Relaxed structures from a DFT study of one Cr atom on free-standing graphene with a divacancy whose 4 rim atoms each carry one H

They can include metastable forms and reference structures, such as a clean host or a free molecule. Learned potentials proposed many of the starting structures, and made any amorphous part.

A slab (C70CrH4, net moment 4 μB), relaxed in r2SCAN+rVV10:
75
Lattice="14.7285 0 0 -7.3642 12.7552 0 0 0 14" pbc="T T F"
H 13.688 0.146 5.85
H -6.751 11.936 5.766
C 5.462 10.952 6.05
C 6.726 10.228 6.052
C 7.952 10.898 6.051
C 6.718 8.822 6.244
C 4.247 10.248 6.23
C 5.447 12.354 6.154
C 5.49 8.125 6.324
C 4.256 8.835 6.313
C 11.641 0.345 6.437
C 5.498 6.72 6.449
C 3.035 8.142 6.434
C 7.952 8.134 6.364
C 9.176 8.85 6.43
C -5.562 10.273 6.372
C 1.804 10.274 6.444
C 3.032 10.978 6.355
C 3.04 12.396 6.444
C 9.183 0.351 6.544
C 4.271 6.021 6.542
C 6.731 6.014 6.49
C 9.186 6.016 6.547
C 3.043 6.73 6.536
C 7.957 6.718 6.463
C -4.326 8.15 6.534
C 1.807 8.859 6.467
C 0.58 10.986 6.527
C 6.729 0.358 6.615
C 6.736 1.774 6.634
C 9.195 1.766 6.587
C 7.967 2.477 6.605
C 10.434 2.468 6.641
C 5.508 3.898 6.642
C 7.964 3.893 6.595
C 6.736 4.601 6.574
C 9.193 4.599 6.6
C -3.093 6.029 6.623
C 1.817 6.032 6.644
C -1.869 6.744 6.627
C 0.585 6.742 6.628
C 10.408 6.732 6.566
C -1.877 8.161 6.582
C 0.58 8.157 6.551
C -3.106 8.868 6.557
C -0.647 8.866 6.567
C -3.119 10.294 6.596
C -0.651 10.284 6.571
C -4.344 11.003 6.611
C -1.877 10.995 6.621
C -1.866 12.409 6.65
C 0.587 12.402 6.558
C 11.662 1.759 6.671
C 5.511 2.486 6.691
C 10.421 3.893 6.655
C 4.278 4.61 6.652
C 11.641 4.612 6.673
C -0.639 6.04 6.687
C 4.279 0.367 6.761
C 4.282 1.784 6.795
C -1.86 3.915 6.785
C 3.057 3.915 6.779
C -0.633 4.626 6.804
C 1.825 4.628 6.777
C 3.064 2.505 6.893
C 12.881 2.497 6.899
C 0.601 3.932 6.899
C -4.321 12.422 6.854
C 1.856 1.802 7.129
C 0.598 2.536 7.14
C 1.904 0.416 7.185
C -0.627 1.893 7.223
H 14.096 0.863 7.541
H -6.349 12.636 7.481
Cr 6.168 11.431 8.234

A slab (C70CrH4, net moment 2 μB), relaxed in r2SCAN+rVV10:
75
Lattice="14.7285 0 0 -7.3642 12.7552 0 0 0 14" pbc="T T F"
H 13.716 0.144 5.848
H -6.722 11.933 5.759
C 6.755 10.226 6.048
C 5.491 10.95 6.048
C 7.981 10.895 6.043
C 6.747 8.82 6.241
C 4.276 10.246 6.228
C 5.476 12.352 6.154
C 5.518 8.123 6.321
C 4.285 8.833 6.311
C 11.669 0.343 6.436
C 5.526 6.718 6.446
C 3.063 8.14 6.431
C 7.981 8.132 6.361
C 9.204 8.848 6.426
C -5.534 10.271 6.366
C 1.833 10.272 6.442
C 3.06 10.976 6.354
C 3.068 12.394 6.443
C 9.211 0.349 6.542
C 4.299 6.019 6.539
C 6.759 6.012 6.487
C 9.214 6.014 6.544
C 3.071 6.728 6.533
C 7.985 6.716 6.46
C -4.298 8.148 6.53
C 0.608 8.155 6.547
C 1.835 8.857 6.464
C 0.608 10.984 6.525
C 6.757 0.356 6.613
C 6.764 1.772 6.632
C 9.223 1.764 6.586
C 7.996 2.474 6.603
C 10.462 2.466 6.64
C 5.536 3.896 6.639
C 7.992 3.891 6.593
C 4.306 4.608 6.648
C 6.764 4.599 6.571
C 9.221 4.597 6.597
C -3.065 6.027 6.62
C 1.845 6.03 6.64
C -1.841 6.742 6.624
C 0.614 6.74 6.624
C 10.437 6.73 6.563
C -1.849 8.159 6.579
C -3.078 8.866 6.553
C -0.619 8.864 6.563
C -3.09 10.292 6.592
C -0.622 10.282 6.568
C -4.316 11.001 6.606
C -1.849 10.993 6.618
C -1.838 12.407 6.647
C 0.616 12.4 6.556
C 11.69 1.757 6.67
C 5.539 2.484 6.689
C 10.45 3.891 6.653
C 11.669 4.61 6.671
C -0.611 6.038 6.683
C 4.307 0.365 6.759
C 4.31 1.781 6.793
C -1.831 3.913 6.783
C 3.085 3.912 6.775
C -0.605 4.624 6.801
C 1.854 4.626 6.773
C -4.293 12.42 6.85
C 3.092 2.502 6.89
C 12.909 2.495 6.897
C 0.629 3.93 6.895
C 1.883 1.799 7.125
C 0.627 2.534 7.137
C 1.931 0.413 7.182
C -0.599 1.891 7.222
H 14.124 0.861 7.539
H -6.323 12.634 7.475
Cr 6.168 11.447 8.241

A slab (C70CrH4, net moment 4 μB), relaxed in r2SCAN+rVV10:
75
Lattice="14.7285 0 0 -7.3642 12.7552 0 0 0 14" pbc="T T F"
H -6.732 11.949 5.69
H 13.712 0.163 5.82
C 6.749 10.247 6.002
C 7.974 10.91 5.968
C 5.488 10.969 6.017
C 5.467 12.372 6.111
C 6.739 8.844 6.206
C 4.271 10.268 6.199
C 5.511 8.146 6.294
C 7.972 8.153 6.319
C 4.278 8.855 6.284
C -5.543 10.29 6.299
C 3.051 10.996 6.316
C 11.657 0.365 6.388
C 5.518 6.74 6.418
C 7.976 6.737 6.423
C 3.055 8.162 6.401
C 1.827 8.877 6.429
C 9.195 8.868 6.374
C 1.824 10.292 6.403
C 3.055 12.416 6.397
C 9.2 0.371 6.496
C 9.213 1.786 6.542
C 6.755 4.62 6.537
C 4.29 6.041 6.51
C 6.75 6.034 6.455
C 9.205 6.035 6.504
C 3.063 6.75 6.503
C 10.427 6.751 6.52
C -4.306 8.168 6.482
C -1.857 8.18 6.533
C 0.6 8.176 6.51
C -3.086 8.886 6.503
C -0.628 8.885 6.52
C -3.1 10.312 6.538
C -0.632 10.302 6.522
C -4.325 11.02 6.545
C 0.599 11.005 6.481
C 0.605 12.421 6.51
C 6.746 0.377 6.567
C 6.754 1.793 6.589
C 11.679 1.78 6.623
C 5.529 2.505 6.648
C 7.985 2.496 6.562
C 10.452 2.488 6.596
C 5.527 3.917 6.604
C 7.982 3.913 6.554
C 10.44 3.912 6.611
C 4.297 4.629 6.616
C 9.211 4.618 6.558
C 11.66 4.631 6.628
C -3.074 6.047 6.578
C -0.62 6.059 6.644
C 1.836 6.051 6.607
C -1.85 6.762 6.581
C 0.605 6.761 6.588
C -1.858 11.013 6.568
C -1.848 12.428 6.598
C 4.295 0.385 6.708
C 4.3 1.801 6.748
C -1.84 3.933 6.74
C 3.075 3.933 6.739
C 1.845 4.647 6.737
C 3.082 2.522 6.848
C -0.614 4.644 6.761
C -4.305 12.439 6.793
C 12.9 2.515 6.852
C 0.62 3.95 6.856
C 1.918 0.429 7.128
C 1.873 1.817 7.079
C 0.617 2.555 7.094
C -0.608 1.912 7.176
H -6.336 12.646 7.411
H 14.124 0.879 7.485
Cr 5.705 11.677 8.31

A slab (C70CrH4, net moment 4 μB), relaxed in r2SCAN+rVV10:
75
Lattice="14.7285 0 0 -7.3642 12.7552 0 0 0 14" pbc="T T F"
H 13.659 0.147 5.234
H -6.762 11.953 5.305
C 5.408 12.363 5.515
C 6.72 10.251 5.587
C 7.945 10.906 5.554
C 5.458 10.977 5.577
C 11.628 0.348 5.844
C 6.711 8.847 5.794
C 4.248 10.268 5.791
C 5.484 8.144 5.885
C 7.942 8.149 5.894
C 4.253 8.854 5.883
C 9.167 8.859 5.941
C -5.574 10.279 5.872
C 3.028 10.985 5.885
C 3.03 12.401 5.928
C 9.173 0.358 6.034
C 6.721 6.026 6.024
C 5.49 6.735 5.999
C 7.946 6.73 5.987
C -4.333 8.156 6.033
C 3.031 8.155 5.991
C 1.801 8.866 6.01
C 1.799 10.279 5.977
C 0.575 10.991 6.045
C 6.722 0.363 6.128
C 9.183 1.773 6.06
C 11.649 1.768 6.087
C 7.956 2.483 6.104
C 10.424 2.476 6.089
C 7.952 3.902 6.1
C 10.411 3.9 6.124
C 6.725 4.61 6.1
C 9.181 4.608 6.092
C 11.632 4.616 6.142
C -3.101 6.035 6.107
C 4.263 6.033 6.088
C 9.175 6.026 6.051
C -1.877 6.747 6.118
C 0.578 6.747 6.144
C 3.035 6.741 6.081
C 10.4 6.74 6.062
C -1.883 8.165 6.079
C 0.574 8.162 6.075
C -3.111 8.873 6.051
C -0.652 8.87 6.077
C -3.12 10.297 6.089
C -0.654 10.286 6.081
C -4.349 11.007 6.106
C -1.882 10.996 6.124
C 0.581 12.408 6.067
C 6.726 1.779 6.153
C 5.499 2.492 6.23
C -1.87 3.916 6.245
C 5.497 3.907 6.176
C 4.267 4.619 6.187
C -0.648 6.043 6.182
C 1.808 6.04 6.17
C -1.87 12.41 6.162
C 4.274 0.364 6.299
C 4.274 1.79 6.346
C 12.868 2.494 6.333
C 3.043 3.922 6.301
C -0.644 4.627 6.284
C 1.812 4.632 6.29
C 3.044 2.511 6.424
C 0.588 3.931 6.387
C -4.324 12.409 6.384
C 0.579 2.527 6.619
C 1.833 1.812 6.657
C -0.65 1.874 6.674
C 1.907 0.406 6.836
H 14.055 0.837 6.959
H -6.365 12.622 7.052
Cr 3.026 0.492 8.766

A slab (C70CrH4, net moment 2 μB), relaxed in r2SCAN+rVV10:
75
Lattice="14.7285 0 0 -7.3642 12.7552 0 0 0 14" pbc="T T F"
H 5.943 12.746 5.446
C 5.542 12.373 6.439
Cr 0.186 0.274 6.498
C 5.508 10.927 6.529
C 5.514 8.12 6.593
C 4.288 8.83 6.628
C 6.739 8.823 6.613
C 4.285 10.245 6.612
C 6.715 10.222 6.645
C 4.297 6.01 6.74
C 6.757 6.013 6.712
C 5.524 6.709 6.663
C 7.987 6.731 6.737
C 3.061 8.135 6.707
C 7.982 8.142 6.729
C 3.069 10.975 6.708
C 11.693 0.352 6.774
C 7.991 3.892 6.835
C 6.761 4.599 6.791
C 9.219 4.603 6.843
C 9.216 6.022 6.809
C 3.069 6.722 6.756
C 0.615 8.152 6.847
C 1.841 8.853 6.769
C 1.845 10.274 6.778
C 3.093 12.399 6.809
C 9.227 0.351 6.894
C 6.765 1.77 6.934
C 9.227 1.768 6.895
C 7.994 2.478 6.881
C 10.454 2.474 6.927
C 5.535 3.894 6.861
C 10.446 3.895 6.908
C 4.305 4.601 6.85
C 11.668 4.614 6.922
C -3.065 6.031 6.892
C -0.609 6.034 6.944
C 1.845 6.026 6.864
C -1.839 6.741 6.911
C 0.618 6.738 6.884
C 10.435 6.74 6.854
C -4.298 8.161 6.9
C -1.84 8.159 6.926
C -0.613 8.862 6.911
C 9.203 8.878 6.868
C -0.614 10.279 6.947
C 0.617 10.985 6.883
C 0.629 12.399 6.914
C 6.763 0.353 6.967
C 11.689 1.759 6.978
C 5.537 2.48 6.966
C -1.833 3.914 7.046
C 3.081 3.908 6.998
C 1.854 4.619 6.999
C -3.072 8.87 6.976
C 7.898 10.968 7.022
C 4.314 1.781 7.126
C -0.604 4.623 7.063
C -5.541 10.288 7.064
C -3.078 10.282 7.102
C -1.84 10.985 7.054
C -1.828 12.403 7.055
C 4.314 0.359 7.186
C 3.092 2.507 7.187
C 12.898 2.504 7.194
C 0.633 3.93 7.167
C -4.311 10.987 7.25
C -4.261 12.415 7.422
C 1.894 1.834 7.538
C 0.64 2.555 7.508
C -0.617 1.894 7.613
C 1.96 0.431 7.789
H 7.633 11.472 7.961
H 14 1.012 8.252
H 1.306 0.028 8.554

A slab (C70CrH4), relaxed in r2SCAN+rVV10:
75
Lattice="14.7285 0 0 -7.3642 12.7552 0 0 0 14" pbc="T T F"
H 0.824 0.1 5.263
Cr 0.188 0.142 6.734
C 3.045 8.118 6.836
C 4.271 8.814 6.835
C 4.284 5.999 6.887
C 3.053 6.706 6.869
C 5.511 6.7 6.889
C 0.593 8.132 6.943
C 5.502 8.109 6.879
C 1.82 8.836 6.886
C 4.259 10.226 6.916
C 1.821 10.255 6.939
C 5.521 3.88 7.017
C 4.294 4.588 6.973
C 6.75 4.584 7.006
C 1.826 6.008 6.955
C 6.745 5.998 6.957
C 0.597 6.714 6.985
C 7.971 6.707 7.005
C 7.964 8.126 7.013
C -0.633 8.843 7.011
C 6.729 8.811 6.964
C 6.723 10.217 7.027
C -0.632 10.259 7.036
C 0.597 10.965 7.006
C 3.049 10.958 6.982
C 7.912 10.969 7.04
C 6.749 0.337 7.09
C 9.203 0.335 7.116
C 6.754 1.753 7.094
C 5.523 2.465 7.098
C 7.981 2.458 7.113
C 3.069 3.892 7.083
C 7.977 3.877 7.087
C 1.838 4.601 7.079
C 9.201 4.583 7.13
C -3.082 6.01 7.147
C -0.628 6.008 7.099
C 9.197 6.001 7.085
C -1.86 6.721 7.101
C 10.418 6.722 7.118
C -4.318 8.143 7.124
C -1.864 8.138 7.067
C -3.091 8.851 7.115
C 9.176 8.859 7.112
C 5.473 10.901 7.09
C -1.859 10.971 7.121
C -1.845 12.385 7.138
C 0.61 12.384 7.058
C 3.068 12.379 7.126
C 9.209 1.75 7.18
C 4.302 1.768 7.217
C 10.43 3.873 7.236
C -0.618 4.602 7.245
C 11.65 4.589 7.233
C -5.575 10.289 7.166
C -3.094 10.273 7.164
C 4.3 0.34 7.263
C 3.083 2.493 7.261
C 10.439 2.453 7.3
C -1.85 3.882 7.343
C 0.623 3.913 7.269
C -4.32 10.989 7.271
C 11.655 0.309 7.37
C 5.469 12.266 7.439
C -4.275 12.396 7.434
C 11.665 1.745 7.471
C 1.881 1.822 7.583
C 0.652 2.537 7.595
C 12.881 2.484 7.569
C 1.91 0.398 7.774
C -0.578 1.853 7.856
H 6.184 12.457 8.235
H -6.026 12.736 8.616
H -0.558 1.208 8.737

A slab (C70CrH4, net moment 2 μB), relaxed in r2SCAN+rVV10:
75
Lattice="14.7285 0 0 -7.3642 12.7552 0 0 0 14" pbc="T T F"
H -6.651 11.531 5.445
C 7.946 10.986 6.429
Cr 0.148 0.304 6.502
C 6.709 10.235 6.504
C 5.502 8.13 6.615
C 4.273 8.836 6.573
C 6.729 8.834 6.596
C 4.27 10.25 6.582
C 5.494 10.928 6.612
C 5.513 6.721 6.711
C 3.046 8.14 6.657
C 7.969 8.146 6.706
C 1.827 8.86 6.707
C 1.834 10.284 6.72
C 3.059 10.986 6.702
C 4.286 6.02 6.772
C 6.745 6.023 6.779
C 3.054 6.728 6.754
C 7.974 6.736 6.785
C 0.601 8.157 6.802
C -0.627 8.868 6.847
C 9.19 8.879 6.812
C -5.543 10.304 6.775
C -0.625 10.287 6.847
C 0.605 10.994 6.802
C 0.618 12.409 6.849
C 3.085 12.412 6.846
C 6.753 0.363 6.9
C 9.215 0.361 6.889
C 6.756 1.78 6.927
C 7.985 2.487 6.937
C 5.524 3.906 6.911
C 7.979 3.902 6.926
C 4.294 4.613 6.894
C 6.751 4.611 6.865
C 1.831 6.031 6.879
C 9.202 6.029 6.898
C 0.603 6.742 6.887
C 10.422 6.746 6.933
C -4.312 8.168 6.909
C -1.853 8.164 6.902
C -3.083 8.877 6.911
C -3.086 10.293 6.939
C -1.852 10.996 6.918
C -1.84 12.414 6.936
C 11.68 0.347 7.044
C 9.216 1.776 6.976
C 5.529 2.491 6.971
C 3.072 3.918 7.038
C 1.842 4.625 7.037
C 9.207 4.61 6.963
C -3.077 6.035 6.994
C -0.622 6.038 7
C -1.851 6.746 6.963
C -4.323 11.005 6.987
C 5.549 12.325 6.995
C 4.304 0.371 7.068
C 4.304 1.79 7.095
C 10.443 2.476 7.106
C 10.432 3.901 7.07
C 11.653 4.62 7.079
C 11.669 1.759 7.247
C 3.086 2.515 7.205
C -1.848 3.917 7.213
C 0.623 3.934 7.227
C -0.616 4.629 7.163
C -4.283 12.423 7.211
C 12.88 2.516 7.435
C 1.891 1.832 7.539
C 1.945 0.411 7.632
C 0.639 2.557 7.569
C -0.611 1.909 7.804
H 6.111 12.336 7.94
H -6.129 12.624 8.265
H -0.637 1.129 8.555

A slab (C70CrH4), relaxed in r2SCAN+rVV10:
75
Lattice="14.7285 0 0 -7.3642 12.7552 0 0 0 14" pbc="T T F"
H 4.826 12.201 4.978
C 5.499 12.008 5.804
H -6.672 11.838 6.439
C 5.514 10.825 6.633
C 6.775 10.182 6.96
C 7.99 10.878 6.961
C 4.288 10.243 7.147
Cr 6.198 12.642 7.349
C 6.758 8.829 7.389
C 4.292 8.853 7.4
C -5.521 10.292 7.419
C 3.107 11.004 7.406
C 5.529 8.138 7.473
C 3.074 8.161 7.599
C 7.988 8.158 7.581
C 1.855 8.88 7.607
C 9.214 8.879 7.59
C 1.874 10.302 7.56
C 3.13 12.438 7.643
C 3.079 6.748 7.744
C 5.534 6.744 7.681
C 7.989 6.75 7.746
C -4.288 8.179 7.737
C 0.626 8.175 7.718
C -3.062 8.887 7.727
C -0.601 8.883 7.73
C -3.074 10.309 7.714
C -0.596 10.305 7.719
C -4.305 11.014 7.661
C 0.64 11.01 7.676
C 0.645 12.426 7.733
C 6.78 0.377 7.796
C 9.249 0.374 7.772
C 11.701 0.408 7.81
C 1.853 6.044 7.842
C 4.305 6.04 7.772
C 6.764 6.043 7.773
C 9.217 6.05 7.846
C -1.83 6.762 7.85
C 0.625 6.759 7.818
C 10.441 6.762 7.833
C -1.831 8.179 7.769
C -1.828 11.012 7.752
C -1.815 12.428 7.787
C 4.324 0.384 7.868
C 4.318 1.798 7.945
C 6.773 1.796 7.861
C 9.228 1.791 7.894
C 5.549 2.506 7.904
C 7.997 2.502 7.894
C 5.543 3.92 7.894
C 7.993 3.92 7.908
C 4.312 4.631 7.883
C 6.767 4.627 7.869
C 9.218 4.636 7.921
C -3.061 6.055 7.889
C -0.6 6.054 7.897
C -4.279 12.438 7.883
C 3.098 2.516 8.037
C 10.438 2.513 7.995
C -1.832 3.934 8.044
C 3.09 3.929 7.967
C 10.44 3.932 7.982
C -0.599 4.636 8.013
C 1.859 4.633 7.956
C 11.666 4.641 7.966
C 11.654 1.795 8.051
C 0.631 3.923 8.06
C 1.935 0.416 8.168
C 1.886 1.802 8.203
C 12.889 2.526 8.192
C 0.631 2.518 8.257
C -0.609 1.86 8.405
H -6.329 12.608 8.358
H 14.103 0.948 9.022

A slab (C70CrH4, net moment 2 μB), relaxed in r2SCAN+rVV10:
75
Lattice="14.7285 0 0 -7.3642 12.7552 0 0 0 14" pbc="T T F"
H 0.093 0.387 5.221
Cr 13.817 1.071 6.343
H -6.767 11.926 7.005
C 5.428 12.38 7.214
C 6.73 10.242 7.35
C 7.956 10.891 7.303
C 5.479 10.982 7.332
C 11.626 0.325 7.601
C 6.722 8.839 7.57
C -5.56 10.269 7.63
C 4.267 10.269 7.567
C 5.497 8.137 7.665
C 7.953 8.14 7.666
C 9.179 8.848 7.708
C 4.268 8.852 7.667
C 3.036 10.973 7.661
C 3.028 12.387 7.699
C 9.176 0.347 7.801
C 9.187 1.763 7.814
C 11.648 1.751 7.834
C 10.422 2.468 7.836
C 9.19 4.599 7.848
C 6.732 6.018 7.793
C 9.185 6.016 7.817
C 5.502 6.728 7.775
C 7.957 6.722 7.757
C 10.41 6.728 7.835
C -4.323 8.145 7.809
C 3.044 8.149 7.779
C -3.102 8.86 7.835
C 1.812 8.855 7.8
C 1.809 10.268 7.761
C 0.583 10.98 7.826
C 0.585 12.397 7.838
C 6.727 0.354 7.888
C 6.734 1.771 7.899
C 7.962 2.475 7.853
C 5.509 3.898 7.929
C 7.961 3.893 7.851
C 10.417 3.889 7.876
C 6.736 4.602 7.857
C 11.64 4.604 7.905
C -3.091 6.022 7.882
C 4.276 6.025 7.865
C -1.867 6.734 7.902
C 0.589 6.734 7.935
C 3.049 6.734 7.867
C 0.584 8.15 7.869
C -1.873 8.152 7.868
C -0.644 8.858 7.869
C -3.115 10.286 7.871
C -0.648 10.276 7.867
C -4.341 10.994 7.872
C -1.875 10.988 7.904
C -1.865 12.404 7.924
C 4.28 0.362 8.029
C 5.512 2.484 7.967
C -1.862 3.903 8.007
C 4.282 4.611 7.953
C -0.637 6.027 7.967
C 1.822 6.028 7.956
C 4.285 1.778 8.069
C 12.868 2.477 8.08
C 3.061 3.91 8.067
C -0.633 4.611 8.058
C 1.83 4.619 8.067
C -4.319 12.414 8.114
C 3.068 2.498 8.167
C 0.605 3.911 8.158
C 1.904 0.399 8.443
C -0.627 1.828 8.386
C 1.86 1.789 8.383
C 0.607 2.512 8.368
H -6.35 12.617 8.72
H 14.054 0.821 8.779

A slab (C70CrH4, net moment 2 μB), relaxed in r2SCAN+rVV10:
75
Lattice="14.7285 0 0 -7.3642 12.7552 0 0 0 14" pbc="T T F"
H -0.578 1.63 5.935
H 7.971 11.162 5.891
Cr 0.011 0.011 6.571
C -0.546 1.919 7.048
C 7.917 10.837 6.991
C 6.697 10.164 7.335
C 11.665 0.329 7.353
C 1.869 0.449 7.437
C 4.295 0.367 7.449
C 11.69 1.766 7.403
C 12.908 2.509 7.393
C 0.665 2.588 7.428
C -5.545 10.245 7.359
C 5.481 10.884 7.385
C -4.328 10.989 7.407
C 5.492 12.303 7.366
C -4.304 12.426 7.397
C 3.065 12.388 7.403
C 9.206 0.348 7.463
C 6.749 0.356 7.517
C 9.221 1.766 7.527
C 1.879 1.868 7.48
C 10.455 2.469 7.536
C 4.259 10.218 7.499
C -3.093 10.285 7.538
C -1.86 10.989 7.536
C 3.051 10.964 7.492
C -1.845 12.407 7.484
C 0.611 12.399 7.506
C 4.309 1.79 7.554
C 6.761 1.771 7.579
C 3.101 2.534 7.583
C 5.536 2.484 7.632
C 7.992 2.474 7.609
C 6.726 8.802 7.616
C 9.193 8.849 7.611
C -0.631 10.28 7.606
C 1.825 10.27 7.593
C 0.6 10.984 7.561
C -1.832 3.905 7.653
C 3.088 3.933 7.733
C 5.535 3.898 7.738
C 7.99 3.888 7.701
C 10.446 3.885 7.663
C 0.635 3.952 7.699
C -0.611 4.634 7.725
C 9.217 4.593 7.723
C 11.665 4.604 7.728
C 5.502 8.116 7.741
C 7.971 8.12 7.666
C -4.304 8.15 7.709
C -1.856 8.162 7.729
C 4.273 8.82 7.663
C -3.085 8.869 7.659
C -0.629 8.867 7.703
C 1.827 8.857 7.712
C 1.859 4.639 7.811
C 4.313 4.617 7.792
C 6.762 4.597 7.765
C -3.07 6.024 7.78
C -0.62 6.04 7.802
C 4.297 6.023 7.848
C 6.754 6.008 7.803
C 9.212 6.01 7.767
C -1.851 6.745 7.785
C 0.608 6.748 7.83
C 3.065 6.734 7.848
C 5.522 6.714 7.826
C 7.981 6.716 7.763
C 10.43 6.731 7.769
C 3.049 8.139 7.757
C 0.6 8.158 7.766
C 1.84 6.043 7.862
H -6.251 12.738 8.109
H 6.236 12.754 8.065

A slab (C70CrH4), relaxed in r2SCAN+rVV10:
75
Lattice="14.7285 0 0 -7.3642 12.7552 0 0 0 14" pbc="T T F"
H 13.425 0.158 5.547
H -6.61 11.719 5.531
C 7.999 10.926 6.286
C 5.435 12.407 6.299
C 6.728 10.252 6.405
C 5.487 10.968 6.411
C 11.622 0.368 6.708
C 6.732 8.849 6.676
C -5.518 10.264 6.689
C 4.271 10.27 6.684
C 7.964 8.146 6.756
C 5.51 8.151 6.799
C 4.278 8.862 6.802
C 9.203 8.857 6.792
C 3.047 10.986 6.769
C 3.043 12.414 6.81
C 9.183 0.362 6.945
C 6.738 6.029 6.931
C 5.512 6.738 6.917
C 7.966 6.737 6.878
C -4.304 8.149 6.93
C 3.053 8.157 6.92
C 1.827 8.864 6.936
C 1.826 10.282 6.886
C 6.725 0.36 7.026
C 6.734 1.779 7.05
C 9.192 1.777 6.975
C 11.659 1.766 6.971
C 7.962 2.486 7.013
C 10.425 2.479 6.998
C 7.965 3.902 7.008
C 10.425 3.897 7.029
C 6.738 4.612 7.009
C 9.195 4.609 6.999
C 11.655 4.6 7.05
C -3.076 6.019 7.027
C 4.286 6.035 7.014
C 9.196 6.025 6.951
C -1.852 6.736 7.049
C 3.058 6.744 7.015
C 10.424 6.73 6.97
C -1.854 8.153 7.005
C 0.6 8.156 7.011
C -3.083 8.864 6.96
C -0.629 8.864 7.004
C -3.091 10.283 6.979
C -0.632 10.283 6.994
C -4.326 10.995 6.95
C -1.863 10.992 7.017
C 0.594 10.991 6.954
C -1.87 12.408 7.039
C 0.59 12.408 6.976
C 4.259 0.359 7.139
C 5.507 2.487 7.12
C 5.512 3.908 7.085
C 4.288 4.622 7.107
C -0.625 6.027 7.124
C 1.833 6.04 7.109
C 0.602 6.742 7.088
C 4.281 1.783 7.212
C 12.888 2.463 7.202
C -1.845 3.883 7.153
C 3.064 3.922 7.223
C -0.622 4.614 7.22
C 1.839 4.629 7.225
C -4.337 12.408 7.184
C 3.064 2.506 7.316
C 0.613 3.922 7.321
Cr 7.166 12.437 7.352
C 1.815 0.376 7.526
C -0.607 1.775 7.537
C 1.848 1.818 7.497
C 0.626 2.524 7.501
H 14.006 1.118 8.469
H -6.054 12.699 8.461

A slab (C70CrH4), relaxed in r2SCAN+rVV10:
75
Lattice="14.7285 0 0 -7.3642 12.7552 0 0 0 14" pbc="T T F"
H -0.045 0.702 5.249
H -6.694 11.663 5.856
C 7.936 10.932 6.709
Cr 0.067 0.358 6.806
C 6.708 10.228 6.796
C 5.482 10.964 6.838
C 5.546 12.375 6.934
C 4.263 8.838 7.025
C 6.716 8.835 6.988
C 4.263 10.255 6.957
C 3.039 8.136 7.122
C 5.488 8.129 7.053
C 7.952 8.139 7.088
C 1.813 8.851 7.145
C 9.172 8.862 7.148
C -5.563 10.285 7.054
C 1.816 10.269 7.122
C 3.049 10.976 7.06
C 3.077 12.391 7.144
C 9.206 0.344 7.212
C 11.701 0.329 7.174
C 6.739 0.35 7.247
C 6.733 4.6 7.242
C 4.271 6.015 7.216
C 6.728 6.013 7.183
C 9.183 6.018 7.247
C 3.042 6.724 7.211
C 5.496 6.719 7.151
C 7.956 6.724 7.17
C 0.587 8.146 7.223
C -4.326 8.153 7.24
C -3.098 8.86 7.236
C -0.64 8.857 7.233
C -3.101 10.28 7.243
C -0.639 10.272 7.22
C 0.593 10.978 7.183
C 0.606 12.397 7.206
C 6.738 1.765 7.271
C 9.2 1.763 7.255
C 5.507 2.476 7.327
C 7.969 2.471 7.259
C 10.432 2.468 7.329
C 5.504 3.893 7.29
C 7.963 3.891 7.262
C 10.417 3.889 7.346
C 4.277 4.601 7.3
C 9.187 4.599 7.284
C -3.095 6.027 7.327
C 1.816 6.021 7.31
C -1.869 6.733 7.324
C 0.589 6.73 7.305
C 10.406 6.735 7.271
C -1.871 8.15 7.261
C -4.335 10.992 7.254
C -1.868 10.982 7.254
C -1.859 12.399 7.272
C 4.281 0.351 7.388
C 4.281 1.774 7.428
C 11.666 1.76 7.396
C 3.052 3.899 7.416
C 1.821 4.609 7.43
C 11.635 4.608 7.382
C -0.638 6.022 7.382
C 3.06 2.493 7.526
C -1.872 3.904 7.52
C -0.636 4.614 7.517
C -4.31 12.398 7.485
C 12.849 2.494 7.645
C 0.6 3.912 7.576
C 1.847 1.798 7.803
C 0.607 2.515 7.845
C 1.885 0.372 7.867
C -0.652 1.836 8.001
H -6.177 12.583 8.524
H 13.981 1.036 8.751

A slab (C70CrH4, net moment 4 μB), relaxed in r2SCAN+rVV10:
75
Lattice="14.7285 0 0 -7.3642 12.7552 0 0 0 14" pbc="T T F"
H 13.715 0.159 5.838
H -6.719 11.957 5.824
C 6.752 10.239 6.057
C 7.976 10.921 6.119
C 5.49 10.967 6.057
C 5.471 12.367 6.133
C 6.747 8.833 6.237
C 4.274 10.26 6.235
C 5.518 8.136 6.315
C 4.285 8.847 6.312
C 11.674 0.354 6.432
C 5.528 6.731 6.441
C 7.984 8.147 6.365
C 3.064 8.153 6.438
C 9.207 8.864 6.449
C -5.531 10.288 6.422
C 3.062 10.989 6.363
C 4.301 6.033 6.543
C 6.762 6.026 6.482
C 9.217 6.029 6.545
C 3.073 6.742 6.541
C 7.988 6.731 6.457
C -4.295 8.162 6.549
C 1.837 8.87 6.477
C 1.834 10.284 6.454
C 0.611 10.998 6.542
C 3.071 12.406 6.451
C 6.761 0.37 6.633
C 9.215 0.362 6.552
C 6.769 1.786 6.646
C 9.227 1.778 6.588
C 8 2.488 6.608
C 10.467 2.48 6.639
C 5.54 3.911 6.648
C 7.996 3.906 6.592
C 6.768 4.613 6.571
C 9.225 4.611 6.596
C -3.062 6.041 6.632
C 10.44 6.744 6.572
C -1.839 6.755 6.642
C 0.616 6.753 6.643
C -1.846 8.173 6.602
C 0.61 8.168 6.565
C -3.075 8.881 6.583
C -0.617 8.878 6.586
C -3.087 10.306 6.632
C -0.62 10.295 6.592
C 0.619 12.414 6.572
C 11.695 1.772 6.669
C 5.544 2.499 6.707
C 10.454 3.905 6.655
C 4.309 4.622 6.66
C 11.673 4.623 6.679
C 1.847 6.044 6.657
C -0.609 6.051 6.703
C -4.314 11.015 6.66
C -1.846 11.007 6.651
C -1.833 12.421 6.678
C 4.313 0.38 6.796
C 4.315 1.797 6.822
C -1.828 3.926 6.797
C 3.089 3.928 6.797
C -0.603 4.637 6.821
C 1.856 4.64 6.796
C 3.098 2.519 6.921
C 12.912 2.507 6.905
C 0.631 3.943 6.92
C -4.286 12.436 6.899
C 1.942 0.433 7.229
C 1.889 1.818 7.162
C -0.597 1.9 7.235
C 0.628 2.546 7.163
H 14.118 0.868 7.546
H -6.31 12.658 7.534
Cr 6.498 11.305 8.176
